Relaxed structures from a DFT study of interstitial O at the Σ5 (310)[001] symmetric tilt grain boundary in θ-CuAl2

They can include metastable forms and reference structures, such as a clean host or a free molecule. Learned potentials proposed many of the starting structures, and made any amorphous part.

A slab (Al112Cu56O), relaxed in r2SCAN with the first 28 atoms held:
169
Lattice="9.5995 0 0 -2.3999 9.4891 0 0 0 38.23" pbc="T T F"
Cu -1.171 4.779 16.171
Cu 1.175 4.779 16.171
Cu 3.628 4.779 16.171
Cu 5.974 4.779 16.171
Al 2.402 2.585 16.505
Al 7.201 2.585 16.505
Al 0.002 8.845 16.641
Al 4.801 8.845 16.641
Al 0.002 6.408 18.136
Al 4.801 6.408 18.136
Cu 1.198 1.093 18.152
Cu 3.605 1.093 18.152
Cu 5.998 1.093 18.152
Cu 8.405 1.093 18.152
Al 0.002 3.423 18.158
Al 4.801 3.423 18.158
Al 2.402 5.254 18.166
Al 7.201 5.254 18.166
Al 2.402 8.339 18.163
Al 7.201 8.339 18.163
Al 0.002 8.835 19.67
Al 4.801 8.835 19.67
Al 2.402 2.576 19.808
Al 7.201 2.576 19.808
Cu -1.171 4.767 20.154
Cu 1.176 4.767 20.154
Cu 3.628 4.767 20.154
Cu 5.975 4.767 20.154
Al 2.411 0.142 6.516
Al 7.211 0.142 6.517
Al 0.005 6.917 6.588
Al 4.806 6.917 6.588
Cu -1.18 4.749 6.793
Cu 3.62 4.75 6.792
Cu 1.2 4.751 6.79
Cu 6 4.751 6.791
Al 2.412 8.764 7.138
Al 7.212 8.764 7.136
Al 0.01 2.618 7.184
Al 4.81 2.618 7.184
Al 2.409 3.215 8.348
Al 7.208 3.214 8.349
Al 2.411 6.344 8.286
Al 7.211 6.344 8.287
Cu 1.214 0.979 8.627
Cu 3.604 0.979 8.627
Cu 6.013 0.98 8.626
Cu 8.404 0.979 8.628
Al 0.015 5.067 9.022
Al 4.814 5.066 9.022
Al 0.011 8.247 8.975
Al 4.811 8.248 8.975
Al 0.004 2.604 10.167
Al 4.804 2.604 10.166
Al 2.41 8.931 10.275
Al 7.21 8.931 10.277
Cu -1.191 6.698 10.547
Cu 1.216 6.699 10.547
Cu 3.609 6.699 10.546
Cu 6.016 6.699 10.547
Al 2.411 4.452 10.759
Al 7.211 4.452 10.759
Al 2.406 1.226 10.879
Al 7.205 1.227 10.879
Al 0.007 5.129 12.143
Al 4.805 5.129 12.143
Al 0.008 8.325 12.115
Al 4.808 8.325 12.114
Cu 1.205 2.886 12.399
Cu 3.602 2.886 12.403
Cu 6.005 2.886 12.4
Cu 8.402 2.886 12.404
Al 0.004 0.639 12.69
Al 4.803 0.639 12.688
Al 2.411 6.976 12.777
Al 7.211 6.976 12.778
Al 2.4 4.542 13.942
Al 7.2 4.542 13.942
Al 2.402 1.351 14.065
Al 7.202 1.351 14.066
Cu -1.193 8.603 14.37
Cu 1.201 8.6 14.367
Cu 3.606 8.603 14.368
Cu 6 8.6 14.369
Al 0.002 6.34 14.54
Al 4.801 6.339 14.541
Al 0.003 3.156 14.627
Al 4.803 3.156 14.627
Al 0 0.77 15.908
Al 4.799 0.77 15.909
Al 2.403 6.984 15.893
Al 7.202 6.984 15.892
Al 0.001 0.748 20.408
Al 4.799 0.752 20.405
Al 2.399 6.97 20.433
Al 7.199 6.973 20.437
Al 0 3.136 21.68
Al 4.804 3.141 21.678
Al 0.001 6.32 21.786
Al 4.799 6.318 21.796
Cu 1.196 8.582 21.949
Cu 3.607 8.583 21.949
Cu -1.197 8.576 21.964
Cu 5.997 8.579 21.961
Al 2.398 1.33 22.241
Al 7.206 1.329 22.246
Al 2.399 4.524 22.377
Al 7.203 4.535 22.385
Al -0.001 0.618 23.633
Al 4.803 0.635 23.601
Al 2.412 6.955 23.55
Al 7.206 6.955 23.582
Cu 1.205 2.852 23.898
Cu 3.604 2.872 23.894
Cu 6.009 2.87 23.898
Cu 8.4 2.862 23.9
Al -0.002 5.103 24.172
Al 4.805 5.119 24.201
Al 0.005 8.3 24.216
Al 4.8 8.305 24.222
Al 2.421 1.219 25.441
Al 7.207 1.228 25.462
Al 2.402 4.427 25.524
Al 7.211 4.43 25.546
Cu 1.207 6.658 25.764
Cu 3.597 6.705 25.834
Cu 6.009 6.691 25.816
Cu -1.177 6.678 25.851
Al 2.435 8.967 25.988
Al 0.017 2.547 26.125
Al 4.82 2.607 26.127
Al 7.203 8.924 26.059
Al -0.011 4.918 27.314
Al 4.83 5.019 27.317
Al 0.081 8.267 27.371
Al 4.813 8.229 27.473
Cu 1.247 0.938 27.714
Cu 3.624 1.024 27.693
Cu 6.016 0.965 27.714
Cu 8.409 0.97 27.713
Al 2.408 3.209 27.937
Al 7.23 3.204 27.98
Al 2.353 6.235 27.99
Al 7.207 6.393 28.054
O 1.233 7.58 28.748
Al 7.211 8.85 29.229
Al 0.015 2.471 29.315
Al 4.817 2.565 29.304
Al 2.408 8.978 29.333
Cu 3.615 4.786 29.531
Cu -1.14 4.778 29.601
Cu 6.019 4.778 29.555
Cu 1.242 4.639 29.668
Al 4.78 7.002 29.885
Al 7.249 0.738 30.039
Al 2.421 0.733 30.051
Al 0.23 6.828 30.214
Al 7.21 6.374 31.062
Al 2.515 3.098 31.222
Al 7.126 3.204 31.206
Cu -1.137 8.472 31.39
Cu 3.627 8.533 31.448
Cu 6.051 8.52 31.44
Al 2.604 6.165 31.454
Cu 1.284 8.558 31.601
Al 0.09 1.147 31.711
Al 4.853 1.323 31.741
Al 0.022 3.854 31.761
Al 4.791 4.346 31.784

A slab (Al112Cu56O), relaxed in r2SCAN with the first 28 atoms held:
169
Lattice="9.5995 0 0 -2.3999 9.4891 0 0 0 38.23" pbc="T T F"
Cu -1.171 4.779 16.171
Cu 1.175 4.779 16.171
Cu 3.628 4.779 16.171
Cu 5.974 4.779 16.171
Al 2.402 2.585 16.505
Al 7.201 2.585 16.505
Al 0.002 8.845 16.641
Al 4.801 8.845 16.641
Al 0.002 6.408 18.136
Al 4.801 6.408 18.136
Cu 1.198 1.093 18.152
Cu 3.605 1.093 18.152
Cu 5.998 1.093 18.152
Cu 8.405 1.093 18.152
Al 0.002 3.423 18.158
Al 4.801 3.423 18.158
Al 2.402 5.254 18.166
Al 7.201 5.254 18.166
Al 2.402 8.339 18.163
Al 7.201 8.339 18.163
Al 0.002 8.835 19.67
Al 4.801 8.835 19.67
Al 2.402 2.576 19.808
Al 7.201 2.576 19.808
Cu -1.171 4.767 20.154
Cu 1.176 4.767 20.154
Cu 3.628 4.767 20.154
Cu 5.975 4.767 20.154
Al 7.19 1.459 6.394
Al 4.857 6.92 6.531
Al -0.108 9.387 6.492
Al -0.231 6.736 6.56
Al 2.556 9.337 6.731
Cu 3.549 4.648 6.807
Cu 8.31 4.576 6.77
Cu 1.126 4.686 6.821
Cu 5.924 4.725 6.769
O 3.22 7.679 6.922
Al 6.819 8.93 6.928
Al -0.014 2.495 7.065
Al 4.784 2.584 7.146
Al 2.357 6.46 8.07
Al 2.343 3.101 8.314
Al 7.165 6.334 8.251
Al 7.139 3.266 8.511
Cu 1.161 0.876 8.558
Cu 3.572 0.892 8.574
Cu 5.99 1.01 8.727
Cu 8.37 1.016 8.719
Al -0.039 8.166 8.92
Al -0.048 5.005 9.016
Al 4.752 5.056 8.991
Al 4.851 8.386 9.162
Al 0.028 2.559 10.195
Al 4.776 2.6 10.194
Al 2.356 8.936 10.292
Al 7.254 8.942 10.342
Cu 3.574 6.698 10.436
Cu -1.208 6.683 10.529
Cu 1.213 6.672 10.461
Cu 6.003 6.688 10.539
Al 2.391 4.416 10.711
Al 2.404 1.214 10.849
Al 7.204 4.488 10.851
Al 7.2 1.242 10.953
Al 0.033 5.137 12.129
Al 4.762 5.138 12.116
Al 0.009 8.296 12.096
Al 4.802 8.304 12.112
Cu 1.22 2.884 12.403
Cu 3.606 2.879 12.406
Cu 6.007 2.905 12.437
Cu 8.414 2.895 12.432
Al 4.807 0.64 12.697
Al 0.023 0.651 12.724
Al 2.411 6.967 12.729
Al 7.215 6.967 12.777
Al 2.405 4.548 13.934
Al 7.207 4.547 13.96
Al 2.415 1.343 14.069
Al 7.203 1.344 14.077
Cu -1.183 8.596 14.378
Cu 1.206 8.588 14.354
Cu 3.608 8.588 14.357
Cu 6.006 8.595 14.361
Al 0.002 6.333 14.535
Al 4.804 6.329 14.526
Al 4.801 3.15 14.644
Al 0.014 3.154 14.639
Al 0.004 0.765 15.909
Al 4.8 0.759 15.907
Al 2.406 6.984 15.893
Al 7.201 6.979 15.885
Al 0.003 0.749 20.408
Al 4.8 0.745 20.406
Al 2.4 6.972 20.434
Al 7.201 6.969 20.434
Al 0.005 3.141 21.677
Al 4.804 3.138 21.674
Al 0.003 6.32 21.794
Al 4.802 6.319 21.791
Cu -1.193 8.579 21.955
Cu 1.199 8.579 21.958
Cu 3.607 8.579 21.955
Cu 5.999 8.58 21.956
Al 2.403 1.326 22.243
Al 7.203 1.327 22.242
Al 2.402 4.529 22.381
Al 7.2 4.529 22.38
Al 0.006 0.616 23.63
Al 4.804 0.616 23.63
Al 2.408 6.953 23.566
Al 7.208 6.953 23.566
Cu 1.207 2.859 23.893
Cu 3.604 2.861 23.892
Cu 6.006 2.858 23.893
Cu 8.403 2.861 23.892
Al 0.006 5.107 24.185
Al 4.806 5.108 24.182
Al 0.004 8.296 24.218
Al 4.804 8.297 24.218
Al 2.409 1.218 25.433
Al 7.209 1.218 25.434
Al 2.407 4.424 25.533
Al 7.207 4.425 25.535
Cu -1.189 6.674 25.815
Cu 1.208 6.673 25.811
Cu 3.61 6.673 25.814
Cu 6.008 6.673 25.809
Al 0.008 2.6 26.123
Al 4.807 2.6 26.123
Al 2.409 8.913 26.05
Al 7.209 8.913 26.051
Al 0.01 5.011 27.339
Al 4.811 5.012 27.339
Al 0.013 8.227 27.453
Al 4.813 8.228 27.452
Cu 1.216 0.976 27.671
Cu 3.607 0.976 27.671
Cu 6.015 0.976 27.672
Cu 8.407 0.976 27.672
Al 2.408 3.21 27.942
Al 7.208 3.209 27.943
Al 2.407 6.375 28.048
Al 7.207 6.375 28.048
Al 0.008 2.524 29.247
Al 4.807 2.524 29.247
Al 2.414 8.835 29.192
Al 7.214 8.835 29.192
Cu -1.187 4.746 29.589
Cu 1.204 4.746 29.588
Cu 3.613 4.746 29.588
Cu 6.004 4.746 29.588
Al 2.411 0.629 29.933
Al 7.211 0.628 29.933
Al 0.007 6.98 29.867
Al 4.808 6.98 29.866
Al 2.408 6.385 31.03
Al 7.208 6.384 31.033
Al 2.412 3.049 31.09
Al 7.213 3.048 31.089
Cu -1.201 8.517 31.421
Cu 1.22 8.518 31.421
Cu 3.599 8.517 31.421
Cu 6.02 8.517 31.421
Al 0.008 1.196 31.632
Al 4.809 1.196 31.633
Al 0.014 3.913 31.705
Al 4.813 3.913 31.703

A slab (Al112Cu56O), relaxed in r2SCAN with the first 28 atoms held:
169
Lattice="9.5995 0 0 -2.3999 9.4891 0 0 0 38.23" pbc="T T F"
Cu -1.171 4.779 16.171
Cu 1.175 4.779 16.171
Cu 3.628 4.779 16.171
Cu 5.974 4.779 16.171
Al 2.402 2.585 16.505
Al 7.201 2.585 16.505
Al 0.002 8.845 16.641
Al 4.801 8.845 16.641
Al 0.002 6.408 18.136
Al 4.801 6.408 18.136
Cu 1.198 1.093 18.152
Cu 3.605 1.093 18.152
Cu 5.998 1.093 18.152
Cu 8.405 1.093 18.152
Al 0.002 3.423 18.158
Al 4.801 3.423 18.158
Al 2.402 5.254 18.166
Al 7.201 5.254 18.166
Al 2.402 8.339 18.163
Al 7.201 8.339 18.163
Al 0.002 8.835 19.67
Al 4.801 8.835 19.67
Al 2.402 2.576 19.808
Al 7.201 2.576 19.808
Cu -1.171 4.767 20.154
Cu 1.176 4.767 20.154
Cu 3.628 4.767 20.154
Cu 5.975 4.767 20.154
Al 2.414 0.14 6.519
Al 7.214 0.141 6.519
Al 0.013 6.915 6.591
Al 4.812 6.915 6.591
Cu -1.176 4.748 6.793
Cu 1.204 4.748 6.79
Cu 3.623 4.748 6.793
Cu 6.004 4.748 6.79
Al 2.415 8.761 7.14
Al 7.215 8.761 7.14
Al 0.012 2.616 7.185
Al 4.812 2.616 7.185
Al 2.411 3.213 8.349
Al 7.21 3.213 8.349
Al 2.415 6.341 8.288
Al 7.214 6.341 8.288
Cu 1.216 0.978 8.629
Cu 3.606 0.977 8.629
Cu 6.015 0.978 8.629
Cu 8.406 0.977 8.629
Al 0.018 5.063 9.023
Al 4.818 5.064 9.023
Al 0.013 8.246 8.978
Al 4.812 8.246 8.977
Al 0.005 2.602 10.168
Al 4.805 2.603 10.168
Al 2.412 8.929 10.277
Al 7.212 8.929 10.277
Cu -1.189 6.695 10.547
Cu 1.218 6.697 10.548
Cu 3.611 6.696 10.547
Cu 6.018 6.697 10.548
Al 2.413 4.45 10.76
Al 7.212 4.449 10.76
Al 2.407 1.224 10.881
Al 7.207 1.225 10.881
Al 0.009 5.127 12.144
Al 4.808 5.127 12.144
Al 0.009 8.322 12.115
Al 4.809 8.322 12.116
Cu 1.206 2.885 12.401
Cu 3.603 2.885 12.404
Cu 6.006 2.885 12.401
Cu 8.403 2.885 12.404
Al 0.005 0.637 12.69
Al 4.804 0.637 12.69
Al 2.412 6.974 12.778
Al 7.212 6.974 12.778
Al 2.4 4.539 13.943
Al 7.2 4.539 13.943
Al 2.403 1.35 14.065
Al 7.203 1.349 14.064
Cu -1.193 8.602 14.369
Cu 1.201 8.6 14.369
Cu 3.606 8.601 14.369
Cu 6.001 8.599 14.369
Al 0.002 6.339 14.541
Al 4.802 6.339 14.54
Al 0.003 3.155 14.628
Al 4.803 3.156 14.627
Al 0 0.77 15.908
Al 4.799 0.771 15.908
Al 2.402 6.984 15.893
Al 7.202 6.983 15.893
Al 0.003 0.749 20.406
Al 4.801 0.748 20.408
Al 2.4 6.971 20.434
Al 7.204 6.972 20.435
Al 0.006 3.14 21.676
Al 4.804 3.14 21.677
Al 0.002 6.319 21.792
Al 4.8 6.322 21.789
Cu -1.191 8.583 21.96
Cu 1.2 8.578 21.96
Cu 3.608 8.581 21.953
Cu 6.001 8.581 21.951
Al 2.404 1.328 22.242
Al 7.205 1.327 22.245
Al 2.402 4.533 22.383
Al 7.203 4.535 22.379
Al 0.006 0.619 23.627
Al 4.807 0.619 23.625
Al 2.41 6.955 23.571
Al 7.217 6.958 23.563
Cu 1.207 2.861 23.893
Cu 3.602 2.861 23.895
Cu 6.007 2.866 23.889
Cu 8.406 2.87 23.89
Al 0.011 5.114 24.183
Al 4.798 5.108 24.179
Al 0.007 8.295 24.228
Al 4.807 8.298 24.209
Al 2.404 1.219 25.437
Al 7.207 1.224 25.416
Al 2.408 4.423 25.544
Al 7.21 4.434 25.528
Cu -1.186 6.67 25.825
Cu 1.207 6.666 25.831
Cu 3.611 6.679 25.816
Cu 6.011 6.676 25.788
Al 2.385 8.911 26.041
Al 0.009 2.621 26.126
Al 4.798 2.601 26.122
Al 7.223 8.912 26.052
Al 4.806 5.016 27.328
Al 0.005 5.017 27.386
Al 4.822 8.24 27.42
Al -0.004 8.206 27.504
Cu 5.998 0.968 27.64
Cu 8.406 0.982 27.63
Cu 1.22 0.991 27.684
Cu 3.589 0.973 27.671
Al 7.212 3.204 27.926
Al 2.416 3.232 27.963
Al 2.408 6.374 28.062
Al 7.213 6.373 28.057
Al 0.007 2.525 29.229
Al 4.8 2.534 29.244
Al 7.214 8.838 29.167
Al 2.358 8.852 29.19
Cu 6.016 4.736 29.513
Cu 1.206 4.738 29.622
Cu 3.64 4.777 29.631
Cu 8.385 4.749 29.683
Al 7.187 0.56 29.841
Al 4.833 6.996 29.815
Al 2.4 0.726 29.999
Al -0.103 6.934 29.977
Al 7.224 2.932 30.961
Al 2.393 6.453 30.98
Al 2.575 3.157 31.23
Cu -1.273 8.479 31.43
Cu 5.979 8.503 31.368
Cu 1.176 8.572 31.423
Cu 3.559 8.566 31.404
Al 6.992 6.205 31.485
Al -0.089 1.158 31.604
Al 4.836 1.316 31.671
Al 0.044 3.814 31.696
Al 4.968 4.166 31.842
O 6.053 5.262 32.618

A slab (Al112Cu56O), relaxed in r2SCAN with the first 28 atoms held:
169
Lattice="9.5995 0 0 -2.3999 9.4891 0 0 0 38.23" pbc="T T F"
Cu -1.171 4.779 16.171
Cu 1.175 4.779 16.171
Cu 3.628 4.779 16.171
Cu 5.974 4.779 16.171
Al 2.402 2.585 16.505
Al 7.201 2.585 16.505
Al 0.002 8.845 16.641
Al 4.801 8.845 16.641
Al 0.002 6.408 18.136
Al 4.801 6.408 18.136
Cu 1.198 1.093 18.152
Cu 3.605 1.093 18.152
Cu 5.998 1.093 18.152
Cu 8.405 1.093 18.152
Al 0.002 3.423 18.158
Al 4.801 3.423 18.158
Al 2.402 5.254 18.166
Al 7.201 5.254 18.166
Al 2.402 8.339 18.163
Al 7.201 8.339 18.163
Al 0.002 8.835 19.67
Al 4.801 8.835 19.67
Al 2.402 2.576 19.808
Al 7.201 2.576 19.808
Cu -1.171 4.767 20.154
Cu 1.176 4.767 20.154
Cu 3.628 4.767 20.154
Cu 5.975 4.767 20.154
Al 2.41 0.142 6.518
Al 7.21 0.142 6.518
Al 0.007 6.917 6.592
Al 4.806 6.917 6.59
Cu -1.18 4.749 6.794
Cu 1.2 4.75 6.79
Cu 3.619 4.749 6.792
Cu 5.999 4.75 6.79
Al 2.411 8.764 7.14
Al 7.211 8.764 7.14
Al 0.009 2.618 7.185
Al 4.809 2.617 7.183
Al 2.408 3.215 8.348
Al 7.206 3.215 8.349
Al 2.411 6.343 8.287
Al 7.21 6.343 8.287
Cu 1.212 0.98 8.629
Cu 3.603 0.979 8.629
Cu 6.012 0.979 8.628
Cu 8.402 0.979 8.628
Al 0.014 5.065 9.023
Al 4.814 5.066 9.022
Al 0.01 8.249 8.978
Al 4.809 8.248 8.976
Al 0.003 2.603 10.168
Al 4.803 2.604 10.167
Al 2.409 8.931 10.276
Al 7.209 8.931 10.276
Cu -1.191 6.698 10.548
Cu 1.215 6.698 10.547
Cu 3.608 6.697 10.547
Cu 6.015 6.698 10.547
Al 2.41 4.451 10.759
Al 7.21 4.451 10.76
Al 2.405 1.225 10.881
Al 7.204 1.226 10.881
Al 0.006 5.127 12.143
Al 4.806 5.128 12.143
Al 0.007 8.324 12.115
Al 4.807 8.323 12.115
Cu 1.205 2.886 12.4
Cu 3.601 2.885 12.403
Cu 6.004 2.886 12.4
Cu 8.401 2.885 12.404
Al 0.004 0.638 12.688
Al 4.803 0.637 12.688
Al 2.41 6.974 12.778
Al 7.21 6.974 12.778
Al 2.4 4.54 13.943
Al 7.199 4.541 13.942
Al 2.402 1.35 14.065
Al 7.201 1.35 14.064
Cu -1.194 8.602 14.37
Cu 1.2 8.6 14.367
Cu 3.606 8.602 14.37
Cu 6.001 8.6 14.367
Al 0.002 6.339 14.54
Al 4.802 6.339 14.54
Al 0.003 3.156 14.627
Al 4.802 3.155 14.628
Al -0.001 0.77 15.909
Al 4.8 0.77 15.909
Al 2.402 6.984 15.893
Al 7.201 6.984 15.892
Al 4.801 0.749 20.406
Al 0 0.751 20.408
Al 2.4 6.972 20.436
Al 7.2 6.971 20.432
Al 0.003 3.14 21.68
Al 4.803 3.138 21.678
Al 0.002 6.321 21.789
Al 4.805 6.32 21.79
Cu -1.193 8.58 21.949
Cu 1.201 8.582 21.959
Cu 3.607 8.58 21.954
Cu 5.998 8.582 21.957
Al 2.403 1.328 22.245
Al 7.202 1.329 22.242
Al 2.401 4.528 22.382
Al 7.198 4.529 22.382
Al 0.002 0.615 23.625
Al 4.804 0.615 23.634
Al 2.409 6.952 23.563
Al 7.207 6.955 23.559
Cu 1.207 2.858 23.9
Cu 3.605 2.861 23.893
Cu 6.005 2.855 23.895
Cu 8.403 2.861 23.893
Al 0.006 5.106 24.183
Al 4.803 5.107 24.177
Al 0.003 8.296 24.209
Al 4.806 8.298 24.218
Al 2.419 1.213 25.429
Al 7.215 1.22 25.442
Al 2.409 4.426 25.535
Al 7.202 4.428 25.524
Cu -1.189 6.682 25.802
Cu 1.208 6.678 25.807
Cu 3.606 6.675 25.811
Cu 6.005 6.67 25.803
Al 7.206 8.912 26.046
Al 0.013 2.602 26.129
Al 4.816 2.602 26.131
Al 2.421 8.919 26.064
Al 0.016 5.021 27.329
Al 4.814 5.014 27.342
Al 4.816 8.226 27.45
Al 0.022 8.222 27.456
Cu 1.221 0.967 27.649
Cu 3.618 0.972 27.676
Cu 6.037 0.986 27.698
Cu 8.413 0.974 27.682
Al 2.398 3.198 27.94
Al 7.204 3.219 27.934
Al 7.195 6.36 28.026
Al 2.4 6.377 28.055
Al 4.803 2.537 29.239
Al 2.497 8.842 29.205
Al 7.235 8.825 29.174
Al -0.009 2.504 29.268
Cu -1.184 4.731 29.526
Cu 1.203 4.734 29.608
Cu 3.604 4.74 29.558
Cu 6.013 4.734 29.634
Al 2.472 0.576 29.893
Al 0.074 6.946 29.87
Al 4.831 6.989 29.853
Al 7.293 0.781 30.022
Al 7.231 6.406 30.969
Al 2.415 2.975 31.089
Al 2.475 6.353 31.098
Al 7.132 3.184 31.34
Cu -1.106 8.438 31.407
Cu 1.311 8.527 31.417
Cu 3.683 8.539 31.418
Cu 6.099 8.556 31.396
Al 0.317 1.135 31.596
Al 4.92 1.241 31.64
Al 0.131 3.964 31.716
Al 4.694 4.015 31.714
O 8.245 3.769 32.55
